Relaxed crystal structures

KLiMgTe2 (P21/c), relaxed in r2SCAN:
{"group": "P2_1/c", "cell": {"a": 8.311, "b": 9.402, "c": 8.097, "beta": 89.87}, "sites": [["Mg", "4e", 0.6196, 0.8708, 0.0818], ["Li", "4e", 0.6223, 0.3792, 0.0843], ["K", "4e", 0.0028, 0.8745, 0.7454], ["Te", "4e", 0.2806, 0.8782, 0.0789], ["Te", "4e", 0.2768, 0.3731, 0.0874]]}
